Relaxed surfaces of ZnFe4CoO8 (R3m)

Miller indices refer to the conventional cell with roughly a = 6.0 Å, c = 14.6 Å. A slab's termination, or an adsorbate's site, needn't be the most stable one. Unless it was free, the lattice is the bulk crystal's, which may come from another functional.

A (11-20) slab with H added as an adsorbate (3 Co, 12 Fe, 1 H, 24 O and 3 Zn atoms, net moment 38 μB), relaxed in r2SCAN+U with the first 11 atoms held:
43
Lattice="5.9496 0 0 -0.0443 8.4217 0 0 0 23.2074" pbc="T T F"
O 3.001 0.865 5.926
O 3.052 5.589 5.949
Fe 2.968 7.503 6.069
Fe 2.925 2.096 7.298
Co 1.532 5.182 7.332
O 1.44 3.227 7.439
Fe 4.226 5.168 7.43
O 1.538 7.251 7.371
O 4.345 7.266 7.443
O 4.407 3.267 7.451
Zn -0.019 8.216 7.758
Fe 5.924 3.154 8.702
O 5.867 5.215 8.679
O 2.925 5.385 8.837
O 2.903 0.972 8.932
O 0.034 1.203 8.959
Fe 2.908 7.363 8.966
Co 4.44 1.087 10.326
O 4.583 3.149 10.324
Zn 2.945 4.158 10.338
Fe 5.879 6.21 10.319
O 1.391 7.441 10.304
O 4.399 7.379 10.303
Fe 1.487 1.146 10.352
O 1.315 3.118 10.387
O 0.013 1.213 11.745
O 2.91 0.982 11.792
Fe 5.839 3.195 11.809
Fe 2.912 7.36 11.802
O 2.902 5.318 11.917
O 5.877 5.206 11.992
Zn -0.03 8.21 12.908
O 4.491 3.252 13.288
Fe 4.227 5.173 13.281
O 4.427 7.186 13.34
Fe 3.079 2.01 13.401
Co 1.489 5.269 13.377
O 1.423 3.174 13.461
O 1.466 7.262 13.458
H 0.85 2.901 14.19
Fe 2.988 7.469 14.591
O 3.109 0.855 14.795
O 3.022 5.543 14.753

A (11-20) slab with H added as an adsorbate (3 Co, 12 Fe, 1 H, 24 O and 3 Zn atoms, net moment 38 μB), relaxed in r2SCAN+U with the first 11 atoms held:
43
Lattice="5.9496 0 0 -0.0443 8.4217 0 0 0 23.2074" pbc="T T F"
O 3.001 0.865 5.926
O 3.052 5.589 5.949
Fe 2.968 7.503 6.069
Fe 2.925 2.096 7.298
Co 1.532 5.182 7.332
O 1.44 3.227 7.439
Fe 4.226 5.168 7.43
O 1.538 7.251 7.371
O 4.345 7.266 7.443
O 4.407 3.267 7.451
Zn -0.019 8.216 7.758
Fe 5.923 3.159 8.709
O 5.864 5.217 8.68
O 2.929 5.383 8.84
O 2.914 0.972 8.929
O 0.021 1.206 8.955
Fe 2.918 7.361 8.962
Fe 1.486 1.129 10.315
O 1.358 3.118 10.333
Zn 2.997 4.156 10.344
Fe 5.866 6.209 10.32
O 1.385 7.434 10.292
O 4.394 7.387 10.308
Co 4.44 1.114 10.358
O 4.633 3.157 10.393
O 0.03 1.209 11.736
O 2.875 0.984 11.784
Fe 0.067 3.194 11.833
Fe 2.895 7.374 11.792
O 2.943 5.328 11.923
O 5.864 5.216 12.005
Zn 0.021 8.218 12.909
O 1.38 3.219 13.315
Fe 4.273 5.284 13.262
O 4.416 7.269 13.32
Fe 2.802 2.018 13.399
O 4.466 3.208 13.43
Co 1.538 5.193 13.397
O 1.466 7.199 13.469
H 4.992 2.957 14.203
Fe 2.977 7.489 14.597
O 2.995 0.874 14.798
O 3.122 5.565 14.77

A (11-20) slab with H added as an adsorbate (3 Co, 12 Fe, 1 H, 24 O and 3 Zn atoms, net moment 38 μB), relaxed in r2SCAN+U with the first 11 atoms held:
43
Lattice="5.9496 0 0 -0.0443 8.4217 0 0 0 23.2074" pbc="T T F"
O 3.001 0.865 5.926
O 3.052 5.589 5.949
Fe 2.968 7.503 6.069
Fe 2.925 2.096 7.298
Co 1.532 5.182 7.332
O 1.44 3.227 7.439
Fe 4.226 5.168 7.43
O 1.538 7.251 7.371
O 4.345 7.266 7.443
O 4.407 3.267 7.451
Zn -0.019 8.216 7.758
Fe 5.921 3.157 8.726
O 5.865 5.232 8.689
O 2.93 5.39 8.83
O 2.911 0.956 8.918
Fe 2.912 7.366 8.919
O 0.022 1.193 8.962
Fe 1.488 1.144 10.339
O 1.345 3.119 10.334
O 1.446 7.41 10.335
Co 4.429 1.122 10.367
O 4.621 3.16 10.375
Zn 2.984 4.179 10.376
Fe 5.875 6.197 10.353
O 4.355 7.374 10.355
O 0.026 1.202 11.722
O 2.869 0.963 11.771
Fe 2.924 7.304 11.816
Fe 0.02 3.201 11.853
O 2.936 5.39 11.876
O 5.875 5.218 12.002
Zn -0.024 8.226 12.936
O 1.358 3.21 13.3
O 1.52 7.253 13.306
O 4.295 7.414 13.313
Fe 2.762 1.995 13.407
O 4.436 3.12 13.415
Co 1.572 5.169 13.372
Fe 4.334 5.279 13.399
H 4.968 2.84 14.171
Fe 2.895 7.506 14.66
O 2.988 5.638 14.83
O 2.845 0.888 14.853

A (11-20) slab with H added as an adsorbate (3 Co, 12 Fe, 1 H, 24 O and 3 Zn atoms, net moment 38 μB), relaxed in r2SCAN+U with the first 11 atoms held:
43
Lattice="5.9496 0 0 -0.0443 8.4217 0 0 0 23.2074" pbc="T T F"
O 3.001 0.865 5.926
O 3.052 5.589 5.949
Fe 2.968 7.503 6.069
Fe 2.925 2.096 7.298
Co 1.532 5.182 7.332
O 1.44 3.227 7.439
Fe 4.226 5.168 7.43
O 1.538 7.251 7.371
O 4.345 7.266 7.443
O 4.407 3.267 7.451
Zn -0.019 8.216 7.758
Fe 5.923 3.155 8.742
O 5.866 5.234 8.664
O 2.934 5.399 8.837
O 2.907 0.96 8.924
Fe 2.909 7.375 8.909
O 0.033 1.186 8.97
O 4.614 3.152 10.35
Fe 5.875 6.206 10.311
O 1.453 7.419 10.341
Co 4.431 1.123 10.355
Fe 1.488 1.173 10.363
O 1.33 3.115 10.361
Zn 2.973 4.164 10.367
O 4.35 7.388 10.372
O 0.013 1.172 11.744
O 2.898 0.942 11.804
Fe 2.901 7.329 11.785
Fe 5.888 3.168 11.942
O 5.899 5.232 11.917
O 2.928 5.422 11.868
Zn 5.844 8.181 12.925
Co 1.504 5.176 13.243
O 1.404 3.235 13.277
O 4.408 3.243 13.287
O 1.497 7.271 13.328
Fe 2.898 2.125 13.367
Fe 4.321 5.161 13.362
O 4.29 7.234 13.421
Fe 2.844 7.639 14.628
O 2.904 0.967 14.844
O 2.772 5.667 15.003
H 2.75 5.113 15.786

A (11-20) slab with H added as an adsorbate (3 Co, 12 Fe, 1 H, 24 O and 3 Zn atoms, net moment 40 μB), relaxed in r2SCAN+U with the first 11 atoms held:
43
Lattice="5.9496 0 0 -0.0443 8.4217 0 0 0 23.2074" pbc="T T F"
O 3.001 0.865 5.926
O 3.052 5.589 5.949
Fe 2.968 7.503 6.069
Fe 2.925 2.096 7.298
Co 1.532 5.182 7.332
O 1.44 3.227 7.439
Fe 4.226 5.168 7.43
O 1.538 7.251 7.371
O 4.345 7.266 7.443
O 4.407 3.267 7.451
Zn -0.019 8.216 7.758
O 5.868 5.202 8.565
Fe 5.923 3.167 8.716
O 2.918 1 8.939
O 2.935 5.404 8.857
Fe 2.918 7.383 8.921
O 0.04 1.198 8.975
Fe 1.495 1.166 10.344
Zn 2.988 4.152 10.34
Fe 5.91 6.097 10.28
Co 4.441 1.139 10.367
O 1.341 3.135 10.407
O 4.649 3.187 10.399
O 4.321 7.442 10.381
O 1.51 7.488 10.408
Fe 2.952 7.412 11.749
O 0.027 1.188 11.773
O 2.9 0.987 11.866
O 2.949 5.404 11.921
Fe -0.002 3.148 11.957
O 5.895 5.238 12.095
Zn 0.01 8.124 12.854
Fe 4.323 5.182 13.198
O 4.411 3.303 13.331
Co 1.534 5.181 13.336
Fe 2.929 2.133 13.418
O 1.434 3.253 13.367
O 4.35 7.251 13.353
O 1.539 7.217 13.472
Fe 2.979 7.633 14.631
O 3.015 0.958 14.877
O 3.133 5.595 14.93
H 3.13 4.991 15.677

A (11-20) slab with H added as an adsorbate (3 Co, 12 Fe, 1 H, 24 O and 3 Zn atoms, net moment 38 μB), relaxed in r2SCAN+U with the first 11 atoms held:
43
Lattice="5.9496 0 0 -0.0443 8.4217 0 0 0 23.2074" pbc="T T F"
O 3.001 0.865 5.926
O 3.052 5.589 5.949
Fe 2.968 7.503 6.069
Fe 2.925 2.096 7.298
Co 1.532 5.182 7.332
O 1.44 3.227 7.439
Fe 4.226 5.168 7.43
O 1.538 7.251 7.371
O 4.345 7.266 7.443
O 4.407 3.267 7.451
Zn -0.019 8.216 7.758
Fe 5.921 3.156 8.737
O 5.867 5.239 8.67
O 2.93 5.392 8.835
O 2.91 0.961 8.922
Fe 2.913 7.366 8.941
O 0.033 1.187 8.966
Fe 1.491 1.158 10.345
O 4.623 3.147 10.347
Zn 2.976 4.135 10.332
Fe 5.872 6.243 10.294
Co 4.436 1.115 10.352
O 1.332 3.111 10.352
O 1.457 7.425 10.358
O 4.342 7.39 10.363
O 0.021 1.172 11.745
O 2.895 0.97 11.798
Fe 5.93 3.141 11.927
O 5.869 5.23 11.909
O 2.93 5.409 11.851
Fe 2.901 7.419 11.909
Zn -0.028 8.184 12.939
Fe 4.303 5.196 13.14
O 4.423 3.32 13.247
O 1.416 3.269 13.266
Co 1.495 5.192 13.269
O 4.376 7.184 13.306
Fe 2.923 2.144 13.39
O 1.501 7.197 13.357
Fe 2.957 7.666 14.688
O 3 1.05 14.828
O 3.051 5.516 14.785
H 3.042 4.876 15.502

A (11-20) slab with H added as an adsorbate (3 Co, 12 Fe, 1 H, 24 O and 3 Zn atoms, net moment 38 μB), relaxed in r2SCAN+U with the first 11 atoms held:
43
Lattice="5.9496 0 0 -0.0443 8.4217 0 0 0 23.2074" pbc="T T F"
O 3.001 0.865 5.926
O 3.052 5.589 5.949
Fe 2.968 7.503 6.069
Fe 2.925 2.096 7.298
Co 1.532 5.182 7.332
O 1.44 3.227 7.439
Fe 4.226 5.168 7.43
O 1.538 7.251 7.371
O 4.345 7.266 7.443
O 4.407 3.267 7.451
Zn -0.019 8.216 7.758
Fe 5.922 3.165 8.734
O 5.865 5.24 8.689
O 2.929 5.39 8.831
O 2.909 0.959 8.924
Fe 2.91 7.363 8.937
O 0.032 1.193 8.956
Co 4.439 1.115 10.344
Fe 1.479 1.159 10.334
O 1.335 3.115 10.348
O 4.622 3.153 10.342
Zn 2.977 4.148 10.339
Fe 5.869 6.215 10.343
O 1.451 7.417 10.355
O 4.342 7.381 10.36
O 0.024 1.188 11.724
O 2.898 0.964 11.793
Fe 5.921 3.173 11.915
O 2.929 5.389 11.86
Fe 2.906 7.379 11.891
O 5.868 5.229 11.987
Zn -0.028 8.18 12.9
O 4.416 3.261 13.233
Fe 2.915 2.163 13.283
O 1.424 3.238 13.253
Fe 4.23 5.187 13.254
O 4.359 7.245 13.272
O 1.525 7.261 13.335
Co 1.521 5.211 13.351
O 3.045 5.467 14.742
Fe 2.974 7.393 14.781
O 2.996 0.964 14.875
H 3.145 1.449 15.69

A (11-20) slab (3 Co, 12 Fe, 24 O and 3 Zn atoms, net moment 39 μB), relaxed in r2SCAN+U with the first 11 atoms held:
42
Lattice="5.9496 0 0 -0.0443 8.4217 0 0 0 23.2074" pbc="T T F"
O 3.001 0.865 5.926
O 3.052 5.589 5.949
Fe 2.968 7.503 6.069
Fe 2.925 2.096 7.298
Co 1.532 5.182 7.332
O 1.44 3.227 7.439
Fe 4.226 5.168 7.43
O 1.538 7.251 7.371
O 4.345 7.266 7.443
O 4.407 3.267 7.451
Zn -0.019 8.216 7.758
Fe 5.92 3.161 8.743
O 5.867 5.241 8.686
O 2.931 5.392 8.834
O 2.912 0.957 8.924
Fe 2.907 7.368 8.911
O 0.035 1.189 8.964
Fe 1.489 1.181 10.349
O 4.634 3.163 10.348
Fe 5.872 6.193 10.349
Co 4.438 1.129 10.355
O 1.332 3.125 10.352
Zn 2.982 4.141 10.352
O 1.451 7.4 10.351
O 4.348 7.367 10.353
O 0.022 1.184 11.729
O 2.894 0.952 11.784
Fe 2.913 7.372 11.789
O 2.926 5.39 11.87
Fe 5.927 3.167 11.958
O 5.865 5.239 12.014
Zn -0.019 8.214 12.941
O 4.405 3.263 13.244
O 1.438 3.224 13.263
Fe 4.224 5.164 13.27
O 1.535 7.247 13.335
O 4.345 7.265 13.257
Fe 2.922 2.093 13.405
Co 1.531 5.183 13.372
Fe 2.967 7.501 14.631
O 3.002 0.864 14.779
O 3.056 5.587 14.754
